Relaxed crystal structures

BaPtI6 (C2/c), relaxed in r2SCAN:
{"group": "C2/c", "cell": {"a": 10.853, "b": 10.169, "c": 11.819, "beta": 91.77}, "sites": [["Ba", "4e", 0, 0.5391, 0.25], ["Pt", "4c", 0.25, 0.25, 0], ["I", "8f", 0.0138, 0.1917, 0.9403], ["I", "8f", 0.197, 0.2289, 0.2209], ["I", "8f", 0.1924, 0.4921, 0.503]]}

BaPtI6 (R-3), relaxed in r2SCAN:
{"group": "R-3", "cell": {"a": 7.413, "c": 20.995}, "sites": [["Ba", "3a", 0, 0, 0], ["Pt", "3b", 0, 0, 0.5], ["I", "18f", 0.3948, 0.4039, 0.0931]]}

BaPt2P3 (P21/c), relaxed in r2SCAN:
{"group": "P2_1/c", "cell": {"a": 8.365, "b": 5.802, "c": 11.7, "beta": 106.78}, "sites": [["Ba", "4e", 0.2403, 0.0861, 0.3521], ["Pt", "2a", 0, 0, 0], ["Pt", "2b", 0.5, 0, 0], ["Pt", "4e", 0.3384, 0.5161, 0.1613], ["P", "4e", 0.0693, 0.1207, 0.5699], ["P", "4e", 0.2757, 0.6158, 0.5829], ["P", "4e", 0.4551, 0.1522, 0.1746]]}
